Relaxed structures: I41/amd Sn(110) on I4/m Nb4N5(100)

7 cells of Sn(110) on 3 of Nb4N5(100), with [1-1-1] along [001]; the film is strained by +0.1% and −4.4% in the plane and +2.1% along its normal. The learned potential PET-MAD placed the film on the substrate, for up to three pairs of terminations. DFT then relaxed up to 6 Å on each side of the interface, with the rest of the substrate held and the rest of the film rigid, and the same atoms of each slab alone.

The interface (60 N, 48 Nb and 42 Sn atoms), relaxed in r2SCAN+rVV10:
150
Lattice="4.2752 0 0 0 20.597 0 0 0 40.32" pbc="T T F"
N 0.006 0.244 7.266
N 0.006 7.109 7.266
N 0.006 13.975 7.266
N 2.14 2.215 7.882
N 2.14 9.081 7.882
N 2.14 15.947 7.882
Nb 0.002 2.068 7.989
Nb 0.002 8.934 7.989
Nb 0.002 15.799 7.989
N 0.005 4.16 8.295
N 0.005 11.026 8.295
N 0.005 17.892 8.295
Nb 2.14 4.11 8.742
Nb 2.14 10.976 8.742
Nb 2.14 17.842 8.742
Nb 0.003 6.165 8.831
Nb 0.003 13.03 8.831
Nb 0.003 19.896 8.831
N 2.14 6.191 9.217
N 2.14 13.057 9.217
N 2.14 19.922 9.217
N 0.003 1.345 9.843
N 0.003 8.21 9.843
N 0.003 15.076 9.843
Nb 2.14 1.403 9.898
Nb 2.14 8.269 9.898
Nb 2.14 15.134 9.898
N 2.138 3.462 10.537
N 2.138 10.328 10.537
N 2.138 17.193 10.537
N 0 5.558 11.195
N 0 12.424 11.195
N 0 19.289 11.195
Nb 2.14 5.507 11.334
Nb 2.14 12.373 11.334
Nb 2.14 19.238 11.334
N 2.137 0.639 12.004
Nb 0.001 0.711 12.009
N 2.137 7.505 12.004
Nb 0.001 7.577 12.009
Nb 0.001 14.442 12.009
N 2.137 14.371 12.004
Nb 2.138 2.712 12.501
Nb 2.138 9.578 12.501
Nb 2.138 16.443 12.501
N 0 2.798 12.662
N 0 9.663 12.662
N 0 16.529 12.662
N 2.138 4.756 13.35
Nb 0 4.917 13.264
N 2.138 11.622 13.35
Nb 0 11.783 13.264
N 2.138 18.488 13.35
Nb 0 18.648 13.264
N 0 0 13.985
N 0 6.866 13.985
N 0 13.731 13.985
N 2.138 2.109 14.62
N 2.138 8.975 14.62
N 2.138 15.841 14.62
Nb 0 1.949 14.706
Nb 0 8.814 14.706
Nb 0 15.68 14.706
N 0 4.069 15.319
N 0 10.932 15.318
N 4.274 17.796 15.32
Nb 2.137 11.006 15.45
Nb 2.138 17.872 15.449
Nb 2.138 4.135 15.453
Nb 0.003 6.152 15.921
Nb 4.274 13.019 15.906
Nb 4.273 19.883 15.91
N 2.139 6.231 16.087
N 2.136 13.095 16.078
N 2.137 19.96 16.084
Nb 2.14 1.456 16.72
Nb 2.141 8.352 16.729
N 4.273 15.043 16.733
Nb 2.135 15.192 16.724
N 0 1.304 16.75
N 0.004 8.162 16.771
N 2.138 3.467 17.402
N 2.134 10.322 17.41
N 2.136 17.194 17.405
N 0 5.574 18.141
N 4.274 12.439 18.149
Nb 2.139 5.442 18.17
Nb 2.136 12.254 18.151
Nb 2.137 19.159 18.17
N 0.001 19.305 18.151
N 2.15 0.605 18.796
Nb 0.012 0.825 18.787
N 2.14 7.474 18.807
Nb 0.003 7.702 18.776
N 2.134 14.341 18.765
Nb 4.268 14.557 18.779
Nb 2.137 2.743 19.24
Nb 2.132 16.48 19.247
Nb 2.148 9.602 19.326
N 4.27 2.711 19.551
N 0.004 9.576 19.61
N 4.267 16.424 19.657
Nb 0.002 4.643 20.07
Nb 4.27 11.53 20.06
Nb 4.268 18.375 20.062
N 2.144 4.687 20.166
N 2.144 11.597 20.171
N 2.116 18.421 20.177
Sn 0.032 14.046 21.69
Sn 0.245 0.247 21.853
Sn 4.165 6.686 22.123
Sn 2.047 8.79 22.352
Sn 0.198 3.179 22.681
Sn 3.583 17.981 22.901
Sn 0.175 11.329 23.01
Sn 2.157 15.033 23.25
Sn 2.342 20.513 23.86
Sn 4.104 8.75 24.607
Sn 2.376 2.92 24.655
Sn 1.14 5.793 24.732
Sn 2.299 12.425 24.757
Sn 1.169 17.274 25.008
Sn 3.722 4.599 26.814
Sn 2.515 7.472 26.808
Sn 1.36 10.36 26.804
Sn 0.066 13.374 26.785
Sn 3.272 16.136 26.815
Sn 1.907 19.56 26.803
Sn 0.676 1.689 26.863
Sn 2.85 1.559 28.902
Sn 1.629 4.502 28.902
Sn 0.407 7.444 28.902
Sn 3.461 10.386 28.902
Sn 2.24 13.329 28.902
Sn 1.018 16.271 28.902
Sn 4.072 19.214 28.902
Sn 1.329 0.088 31.063
Sn 0.108 3.031 31.063
Sn 3.161 5.973 31.063
Sn 1.94 8.916 31.063
Sn 0.718 11.858 31.063
Sn 3.772 14.8 31.063
Sn 2.551 17.743 31.063
Sn 3.467 0.088 33.114
Sn 2.245 3.031 33.114
Sn 1.024 5.973 33.114
Sn 4.078 8.916 33.114
Sn 2.856 11.858 33.114
Sn 1.635 14.8 33.114
Sn 0.413 17.743 33.114

The slab of I4/m Nb4N5(100) alone (60 N and 48 Nb atoms), relaxed in r2SCAN+rVV10:
108
Lattice="4.2752 0 0 0 20.597 0 0 0 25.92" pbc="T T F"
N 0.006 0.244 6.508
N 0.006 7.109 6.508
N 0.006 13.975 6.508
N 2.14 2.215 7.124
N 2.14 9.081 7.124
N 2.14 15.947 7.124
Nb 0.002 2.068 7.231
Nb 0.002 8.934 7.231
Nb 0.002 15.799 7.231
N 0.005 4.16 7.537
N 0.005 11.026 7.537
N 0.005 17.892 7.537
Nb 2.14 4.11 7.984
Nb 2.14 10.976 7.984
Nb 2.14 17.842 7.984
Nb 0.003 6.165 8.072
Nb 0.003 13.03 8.072
Nb 0.003 19.896 8.072
N 2.14 6.191 8.459
N 2.14 13.057 8.459
N 2.14 19.922 8.459
N 0.003 1.345 9.084
Nb 2.14 1.403 9.14
N 0.003 8.21 9.084
Nb 2.14 8.269 9.14
N 0.003 15.076 9.084
Nb 2.14 15.134 9.14
N 2.138 3.462 9.779
N 2.138 10.328 9.779
N 2.138 17.193 9.779
N 0 5.558 10.437
N 0 12.424 10.437
N 0 19.289 10.437
Nb 2.14 5.507 10.575
Nb 2.14 12.373 10.575
Nb 2.14 19.238 10.575
N 2.137 0.639 11.245
N 2.137 7.505 11.245
N 2.137 14.371 11.245
Nb 0.001 0.711 11.25
Nb 0.001 7.577 11.25
Nb 0.001 14.442 11.25
Nb 2.138 2.712 11.742
Nb 2.138 9.578 11.742
Nb 2.138 16.443 11.742
N 0 2.798 11.903
N 0 9.663 11.903
N 0 16.529 11.903
Nb 0 4.917 12.506
Nb 0 11.783 12.506
Nb 0 18.648 12.506
N 2.138 4.756 12.591
N 2.138 11.622 12.591
N 2.138 18.488 12.591
N 0 0 13.226
N 0 6.866 13.226
N 0 13.731 13.226
Nb 0 1.949 13.947
N 2.138 2.109 13.861
Nb 0 8.814 13.947
N 2.138 8.975 13.861
Nb 0 15.68 13.947
N 2.138 15.841 13.861
N 0 4.067 14.55
N 0 10.933 14.55
N 0 17.798 14.55
Nb 2.138 4.112 14.729
Nb 2.138 10.978 14.729
Nb 2.138 17.843 14.729
Nb 0 6.125 15.164
Nb 0 12.991 15.164
Nb 0 19.857 15.164
N 2.138 6.207 15.315
N 2.138 13.073 15.315
N 2.138 19.939 15.315
N 0 1.327 15.972
Nb 2.138 1.428 15.967
N 0 8.193 15.972
Nb 2.138 8.293 15.967
N 0 15.058 15.972
Nb 2.138 15.159 15.967
N 2.138 3.493 16.654
N 2.138 10.359 16.654
N 2.138 17.225 16.654
N 0 5.518 17.353
N 0 12.383 17.353
N 0 19.249 17.353
Nb 2.138 5.672 17.451
Nb 2.138 12.537 17.451
Nb 2.138 19.403 17.451
Nb 0 0.832 17.897
Nb 0 7.697 17.897
Nb 0 14.563 17.897
N 2.138 0.721 18.2
N 2.138 7.587 18.2
N 2.138 14.452 18.2
Nb 2.138 2.801 18.478
Nb 2.138 9.667 18.478
Nb 2.138 16.533 18.478
N 0 2.708 18.909
N 0 9.574 18.909
N 0 16.439 18.909
Nb 0 4.671 19.164
Nb 0 11.537 19.164
Nb 0 18.402 19.164
N 2.138 4.729 19.432
N 2.138 11.594 19.432
N 2.138 18.46 19.432

The strained slab of I41/amd Sn(110) alone (42 Sn atoms), relaxed in r2SCAN+rVV10:
42
Lattice="4.2752 0 0 0 20.597 0 0 0 24" pbc="T T F"
Sn 1.508 1.117 6.775
Sn 0.285 4.063 6.774
Sn 3.334 6.999 6.775
Sn 2.119 9.944 6.773
Sn 0.894 12.883 6.773
Sn 3.945 15.825 6.767
Sn 2.727 18.772 6.775
Sn 3.727 0.443 8.774
Sn 2.503 3.389 8.768
Sn 1.281 6.33 8.772
Sn 0.061 9.273 8.773
Sn 3.115 12.216 8.771
Sn 1.891 15.157 8.771
Sn 0.674 18.099 8.774
Sn 0.714 2.383 10.944
Sn 3.767 5.322 10.945
Sn 2.546 8.264 10.947
Sn 1.325 11.209 10.945
Sn 0.103 14.149 10.947
Sn 3.159 17.092 10.946
Sn 1.935 20.035 10.947
Sn 2.899 1.858 13.021
Sn 1.677 4.801 13.021
Sn 0.456 7.743 13.021
Sn 3.509 10.686 13.021
Sn 2.288 13.628 13.021
Sn 1.066 16.57 13.021
Sn 4.12 19.513 13.021
Sn 1.377 0.387 15.182
Sn 0.156 3.33 15.182
Sn 3.21 6.272 15.182
Sn 1.988 9.215 15.182
Sn 0.767 12.157 15.182
Sn 3.82 15.1 15.182
Sn 2.599 18.042 15.182
Sn 3.515 0.387 17.233
Sn 2.294 3.33 17.233
Sn 1.072 6.272 17.233
Sn 4.126 9.215 17.233
Sn 2.904 12.157 17.233
Sn 1.683 15.099 17.233
Sn 0.462 18.042 17.233

The interface (60 N, 48 Nb and 42 Sn atoms), relaxed in r2SCAN+rVV10:
150
Lattice="4.2752 0 0 0 20.597 0 0 0 40.32" pbc="T T F"
N 2.138 6.238 7.282
N 2.138 13.103 7.282
N 2.138 19.969 7.282
Nb 0.003 6.29 7.494
Nb 0.003 13.156 7.494
Nb 0.003 20.022 7.494
N 4.274 1.339 7.95
N 4.274 8.204 7.95
N 4.274 15.07 7.95
Nb 2.134 1.422 8.156
Nb 2.134 8.287 8.156
Nb 2.134 15.153 8.156
N 2.138 3.395 8.627
N 2.138 10.261 8.627
N 2.138 17.127 8.627
Nb 2.137 5.21 9.224
Nb 2.137 12.076 9.224
Nb 2.137 18.941 9.224
N 0.001 5.497 9.294
N 0.001 12.363 9.294
N 0.001 19.229 9.294
N 2.138 0.629 10.011
N 2.138 7.494 10.011
N 2.138 14.36 10.011
Nb 0.001 0.752 10.123
Nb 0.001 7.618 10.123
Nb 0.001 14.483 10.123
Nb 2.14 2.722 10.693
Nb 2.14 9.588 10.693
Nb 2.14 16.453 10.693
N 0.001 2.795 10.797
N 0.001 9.661 10.797
N 0.001 16.527 10.797
N 2.138 4.788 11.39
Nb 4.274 4.924 11.37
N 2.138 11.654 11.39
Nb 4.274 11.79 11.37
N 2.138 18.519 11.39
Nb 4.274 18.656 11.37
N 4.272 0.005 12.109
N 4.272 6.871 12.109
N 4.272 13.736 12.109
N 2.138 2.109 12.732
N 2.138 8.975 12.732
N 2.138 15.841 12.732
Nb 0 1.949 12.818
Nb 0 8.814 12.818
Nb 0 15.68 12.818
N 0 4.068 13.42
N 0 10.934 13.42
N 0 17.799 13.42
Nb 2.138 4.154 13.581
Nb 2.138 11.019 13.581
Nb 2.138 17.885 13.581
Nb 0 6.145 14.046
Nb 0 13.011 14.046
Nb 0 19.876 14.046
N 2.138 6.231 14.206
N 2.138 13.096 14.206
N 2.138 19.962 14.206
Nb 2.138 1.484 14.809
Nb 2.138 8.35 14.809
Nb 2.138 15.215 14.809
N 0 1.324 14.895
N 0 8.189 14.895
N 0 15.055 14.895
N 2.139 3.423 15.522
N 2.142 10.288 15.518
N 2.135 17.154 15.522
Nb 2.147 5.375 16.24
N 0 5.527 16.195
Nb 2.143 12.25 16.236
N 4.27 12.38 16.166
N 0.002 19.25 16.216
Nb 2.131 19.097 16.251
N 2.14 0.66 16.839
N 2.144 7.527 16.836
N 2.133 14.386 16.819
Nb 0.003 0.704 17.045
Nb 0.007 7.578 17.03
Nb 4.269 14.419 17.019
Nb 2.149 9.557 17.536
Nb 2.121 16.41 17.533
Nb 2.142 2.695 17.551
N 0.002 2.81 17.639
N 0.013 9.677 17.637
N 4.265 16.522 17.647
N 2.137 4.787 18.343
Nb 0.001 5.085 18.337
Nb 0.008 11.941 18.299
N 2.144 11.635 18.361
N 2.133 18.471 18.376
Nb 4.267 18.794 18.359
N 4.242 13.705 19.04
N 0.026 6.859 19.056
N 0.018 20.568 19.07
Nb 0.007 15.601 19.524
Nb 4.263 1.868 19.566
Nb 4.261 8.762 19.564
N 2.095 15.827 19.635
N 2.162 2.169 19.71
N 2.183 9.054 19.705
Nb 2.052 10.961 20.237
N 0.072 4.082 20.285
Nb 2.036 4.078 20.265
N 0.101 10.95 20.277
Nb 2.219 17.698 20.31
N 4.188 17.743 20.318
Sn 2.227 6.479 22.187
Sn 2.897 12.747 22.448
Sn 4.273 1.041 22.515
Sn 0.197 8.54 22.601
Sn 2.253 15.659 22.712
Sn 1.153 18.92 22.716
Sn 2.362 3.391 23.078
Sn 2.332 9.96 24.284
Sn 0.788 12.639 24.482
Sn 2.046 0.721 24.675
Sn 3.291 18.414 24.692
Sn 0.107 15.541 24.773
Sn 0.286 4.116 24.915
Sn 3.362 6.848 24.927
Sn 1.017 8.253 26.692
Sn 3.964 11.018 26.733
Sn 2.724 14.023 26.846
Sn 3.413 2.255 26.882
Sn 1.562 17.047 26.873
Sn 0.344 19.964 26.852
Sn 2.119 5.106 27.018
Sn 1.232 2.344 28.951
Sn 0.01 5.287 28.951
Sn 3.064 8.229 28.951
Sn 1.842 11.171 28.951
Sn 0.621 14.114 28.951
Sn 3.675 17.056 28.951
Sn 2.453 19.999 28.951
Sn 3.986 0.873 31.112
Sn 2.764 3.816 31.112
Sn 1.543 6.758 31.112
Sn 0.321 9.701 31.112
Sn 3.375 12.643 31.112
Sn 2.153 15.585 31.112
Sn 0.932 18.528 31.112
Sn 1.848 0.873 33.163
Sn 0.627 3.816 33.163
Sn 3.68 6.758 33.163
Sn 2.459 9.701 33.163
Sn 1.237 12.643 33.163
Sn 0.016 15.585 33.163
Sn 3.07 18.528 33.163

The slab of I4/m Nb4N5(100) alone (60 N and 48 Nb atoms), relaxed in r2SCAN+rVV10:
108
Lattice="4.2752 0 0 0 20.597 0 0 0 26.88" pbc="T T F"
N 2.138 6.238 6.907
N 2.138 13.103 6.907
N 2.138 19.969 6.907
Nb 0.003 6.29 7.119
Nb 0.003 13.156 7.119
Nb 0.003 20.022 7.119
N 4.274 1.339 7.576
N 4.274 8.204 7.576
N 4.274 15.07 7.576
Nb 2.134 1.422 7.781
Nb 2.134 8.287 7.781
Nb 2.134 15.153 7.781
N 2.138 3.395 8.252
N 2.138 10.261 8.252
N 2.138 17.127 8.252
Nb 2.137 5.21 8.849
Nb 2.137 12.076 8.849
Nb 2.137 18.941 8.849
N 0.001 5.497 8.919
N 0.001 12.363 8.919
N 0.001 19.229 8.919
N 2.138 0.629 9.636
N 2.138 7.494 9.636
N 2.138 14.36 9.636
Nb 0.001 0.752 9.748
Nb 0.001 7.618 9.748
Nb 0.001 14.483 9.748
Nb 2.14 2.722 10.319
Nb 2.14 9.588 10.319
Nb 2.14 16.453 10.319
N 0.001 2.795 10.422
N 0.001 9.661 10.422
N 0.001 16.527 10.422
N 2.138 4.788 11.016
Nb 4.274 4.924 10.995
N 2.138 11.654 11.016
Nb 4.274 11.79 10.995
N 2.138 18.519 11.016
Nb 4.274 18.656 10.995
N 4.272 0.005 11.735
N 4.272 6.871 11.735
N 4.272 13.736 11.735
Nb 0 1.949 12.443
N 2.138 2.109 12.357
Nb 0 8.814 12.443
N 2.138 8.975 12.357
Nb 0 15.68 12.443
N 2.138 15.841 12.357
N 0 4.068 13.046
N 0 10.934 13.046
N 0 17.799 13.046
Nb 2.138 4.154 13.206
Nb 2.138 11.019 13.206
Nb 2.138 17.885 13.206
Nb 0 6.145 13.671
Nb 0 13.011 13.671
Nb 0 19.876 13.671
N 2.138 6.231 13.831
N 2.138 13.096 13.831
N 2.138 19.962 13.831
Nb 2.138 1.484 14.434
Nb 2.138 8.35 14.434
Nb 2.138 15.215 14.434
N 0 1.324 14.52
N 0 8.189 14.52
N 0 15.055 14.52
N 2.138 3.428 15.147
N 2.138 10.294 15.147
N 2.138 17.16 15.147
N 0 5.518 15.815
N 0 12.383 15.815
N 0 19.249 15.815
Nb 2.138 5.403 15.889
Nb 2.138 12.269 15.889
Nb 2.138 19.134 15.889
N 2.138 0.669 16.448
N 2.138 7.534 16.448
N 2.138 14.4 16.448
Nb 0 0.693 16.661
Nb 0 7.558 16.662
Nb 0 14.424 16.662
Nb 2.138 2.678 17.139
Nb 2.138 9.543 17.139
Nb 2.138 16.409 17.139
N 0 2.828 17.236
N 0 9.693 17.236
N 0 16.559 17.236
N 2.138 4.748 17.988
Nb 0 5.161 17.977
N 2.138 11.614 17.988
Nb 0 12.027 17.977
N 2.138 18.48 17.988
Nb 0 18.892 17.977
N 0 0.063 18.695
N 0 6.929 18.695
N 0 13.795 18.695
Nb 0 2.06 19.153
Nb 0 8.926 19.153
Nb 0 15.792 19.153
N 2.138 2.087 19.328
N 2.138 8.953 19.328
N 2.137 15.818 19.328
Nb 2.138 4.027 19.8
Nb 2.138 10.892 19.8
Nb 2.138 17.758 19.8
N 0 4.069 20.048
N 0 10.935 20.048
N 0 17.8 20.048

The interface (60 N, 48 Nb and 42 Sn atoms), relaxed in r2SCAN+rVV10:
150
Lattice="4.2752 0 0 0 20.597 0 0 0 38.4" pbc="T T F"
N 2.142 2.171 6.538
N 2.142 9.036 6.538
N 2.142 15.902 6.538
Nb 0.006 2.217 6.761
Nb 0.006 9.083 6.761
Nb 0.006 15.949 6.761
N 0.006 4.155 7.144
N 0.006 11.021 7.144
N 0.006 17.887 7.144
Nb 2.142 4.077 7.495
Nb 2.142 10.942 7.495
Nb 2.142 17.808 7.495
N 2.142 6.172 7.841
N 2.142 13.037 7.841
N 2.142 19.903 7.841
Nb 0.004 6.048 8.052
Nb 0.004 12.914 8.052
Nb 0.004 19.78 8.052
Nb 2.142 1.344 8.591
N 0.006 1.389 8.582
Nb 2.142 8.209 8.591
N 0.006 8.255 8.582
N 0.006 15.12 8.582
Nb 2.142 15.075 8.591
N 2.139 3.418 9.306
N 2.139 10.284 9.306
N 2.139 17.149 9.306
N 0.003 5.466 9.946
N 0.003 12.331 9.946
N 0.003 19.197 9.946
Nb 2.14 5.496 10.051
Nb 2.14 12.362 10.051
Nb 2.14 19.227 10.051
N 2.138 0.649 10.709
Nb 0.001 0.708 10.727
N 2.138 7.515 10.709
Nb 0.001 7.574 10.727
Nb 0.001 14.44 10.727
N 2.138 14.381 10.709
Nb 2.14 2.699 11.262
Nb 2.14 9.564 11.262
Nb 2.14 16.43 11.262
N 0.001 2.772 11.406
N 0.001 9.638 11.406
N 0.001 16.504 11.406
Nb 0 4.917 12
Nb 0 11.783 12
Nb 0 18.648 12
N 2.138 4.756 12.086
N 2.138 11.622 12.086
N 2.138 18.488 12.086
N 0 0 12.721
N 0 6.866 12.721
N 0 13.731 12.721
Nb 0 1.949 13.442
N 2.138 2.109 13.356
Nb 0 8.814 13.442
N 2.138 8.975 13.356
Nb 0 15.68 13.442
N 2.138 15.841 13.356
N 0 4.068 14.045
N 0 10.934 14.045
N 0 17.799 14.045
Nb 2.135 4.153 14.194
Nb 2.139 11.006 14.201
Nb 2.137 17.871 14.204
Nb 4.264 6.165 14.672
Nb 0.01 13.032 14.684
Nb 0 19.899 14.685
N 2.131 6.227 14.795
N 2.146 13.084 14.829
N 2.134 19.953 14.8
Nb 2.134 1.44 15.406
Nb 2.133 8.305 15.412
Nb 2.142 15.197 15.43
N 4.27 1.307 15.511
N 4.271 8.158 15.524
N 0.008 15.034 15.524
N 2.125 3.42 16.148
N 2.136 10.287 16.159
N 2.128 17.155 16.161
Nb 2.11 5.405 16.863
N 4.26 5.542 16.86
Nb 2.151 12.271 16.905
N 0.019 12.41 16.89
Nb 2.133 19.11 16.86
N 4.266 19.27 16.87
N 2.126 0.66 17.458
N 2.134 7.53 17.473
N 2.158 14.378 17.471
Nb 4.266 0.703 17.768
Nb 4.268 7.59 17.789
Nb 0.015 14.4 17.824
Nb 2.118 2.769 18.001
Nb 2.143 9.646 18.018
Nb 2.166 16.475 18.072
N 4.257 2.708 18.289
N 4.271 9.567 18.314
N 4.26 16.468 18.273
Nb 4.224 4.743 18.806
Nb 4.267 18.492 18.836
N 2.081 4.688 18.901
Nb 0.011 11.582 18.869
N 2.156 18.406 18.921
N 2.15 11.553 18.967
N 0.033 6.688 19.471
N 4.24 20.489 19.479
N 0.107 13.683 19.606
Sn 1.563 14.988 20.756
Sn 1.428 6.937 21.135
Sn 3.822 0.74 21.382
Sn 3.186 3.673 21.518
Sn 0.452 9.833 21.512
Sn 3.322 12.724 21.486
Sn 0.717 17.792 21.625
Sn 1.692 0.013 23.258
Sn 3.894 6.077 23.442
Sn 0.137 14.97 23.445
Sn 1.014 3.048 23.507
Sn 2.686 9.02 23.519
Sn 1.269 11.86 23.621
Sn 2.9 17.828 23.565
Sn 2.035 4.993 25.535
Sn 3.244 1.842 25.568
Sn 0.789 7.857 25.63
Sn 2.619 13.737 25.565
Sn 0.151 19.588 25.629
Sn 3.795 10.801 25.656
Sn 1.401 16.568 25.676
Sn 1.112 1.722 27.703
Sn 4.166 4.664 27.703
Sn 2.944 7.607 27.703
Sn 1.723 10.549 27.703
Sn 0.501 13.492 27.703
Sn 3.555 16.434 27.703
Sn 2.333 19.377 27.703
Sn 3.866 0.251 29.864
Sn 2.645 3.193 29.864
Sn 1.423 6.136 29.864
Sn 0.202 9.078 29.864
Sn 3.255 12.021 29.864
Sn 2.034 14.963 29.864
Sn 0.812 17.905 29.864
Sn 1.729 0.251 31.915
Sn 0.507 3.193 31.915
Sn 3.561 6.136 31.915
Sn 2.339 9.078 31.915
Sn 1.118 12.021 31.915
Sn 4.172 14.963 31.915
Sn 2.95 17.905 31.915

The slab of I4/m Nb4N5(100) alone (60 N and 48 Nb atoms), relaxed in r2SCAN+rVV10:
108
Lattice="4.2752 0 0 0 20.597 0 0 0 25.92" pbc="T T F"
N 2.142 2.171 6.511
N 2.142 9.036 6.511
N 2.142 15.902 6.511
Nb 0.006 2.217 6.734
Nb 0.006 9.083 6.734
Nb 0.006 15.949 6.734
N 0.006 4.155 7.117
N 0.006 11.021 7.117
N 0.006 17.887 7.117
Nb 2.142 4.077 7.468
Nb 2.142 10.942 7.468
Nb 2.142 17.808 7.468
N 2.142 6.172 7.814
N 2.142 13.037 7.814
N 2.142 19.903 7.814
Nb 0.004 6.048 8.025
Nb 0.004 12.914 8.025
Nb 0.004 19.78 8.025
Nb 2.142 1.344 8.565
N 0.006 1.389 8.556
Nb 2.142 8.209 8.565
N 0.006 8.255 8.556
N 0.006 15.12 8.556
Nb 2.142 15.075 8.565
N 2.139 3.418 9.28
N 2.139 10.284 9.28
N 2.139 17.149 9.28
N 0.003 5.466 9.919
N 0.003 12.331 9.919
N 0.003 19.197 9.919
Nb 2.14 5.496 10.025
Nb 2.14 12.362 10.025
Nb 2.14 19.227 10.025
N 2.138 0.649 10.682
Nb 0.001 0.708 10.7
N 2.138 7.515 10.682
Nb 0.001 7.574 10.7
Nb 0.001 14.44 10.7
N 2.138 14.381 10.682
Nb 2.14 2.699 11.235
Nb 2.14 9.564 11.235
Nb 2.14 16.43 11.235
N 0.001 2.772 11.38
N 0.001 9.638 11.38
N 0.001 16.504 11.38
Nb 0 4.917 11.974
Nb 0 11.783 11.974
Nb 0 18.648 11.974
N 2.138 4.756 12.059
N 2.138 11.622 12.059
N 2.138 18.488 12.059
N 0 0 12.694
N 0 6.866 12.694
N 0 13.731 12.694
N 2.138 2.109 13.33
N 2.138 8.975 13.33
N 2.138 15.841 13.33
Nb 0 1.949 13.415
Nb 0 8.814 13.415
Nb 0 15.68 13.415
N 0 4.068 14.018
N 0 10.934 14.018
N 0 17.799 14.018
Nb 2.138 4.144 14.173
Nb 2.138 11.009 14.173
Nb 2.138 17.875 14.173
Nb 0 6.172 14.637
Nb 0 13.037 14.637
Nb 0 19.903 14.637
N 2.138 6.217 14.768
N 2.138 13.082 14.768
N 2.138 19.948 14.768
Nb 2.138 1.416 15.379
Nb 2.138 8.281 15.379
Nb 2.138 15.147 15.379
N 0 1.288 15.497
N 0 8.154 15.497
N 0 15.019 15.497
N 2.138 3.425 16.131
N 2.138 10.291 16.131
N 2.138 17.156 16.131
Nb 2.138 5.44 16.85
N 0 5.547 16.853
Nb 2.138 12.306 16.85
N 0 12.413 16.853
Nb 2.138 19.172 16.85
N 0 19.278 16.853
N 2.138 0.671 17.455
N 2.138 7.536 17.455
N 2.138 14.402 17.455
Nb 0 0.698 17.856
Nb 0 7.563 17.856
Nb 0 14.429 17.856
Nb 2.138 2.772 17.961
Nb 2.138 9.637 17.961
Nb 2.138 16.503 17.961
N 0 2.726 18.329
N 0 9.591 18.329
N 0 16.457 18.329
Nb 0 4.793 18.761
Nb 0 11.658 18.761
Nb 0 18.524 18.761
N 2.138 4.643 18.893
N 2.138 11.508 18.893
N 2.138 18.374 18.893
N 0 6.63 19.424
N 0 13.495 19.424
N 0 20.361 19.424
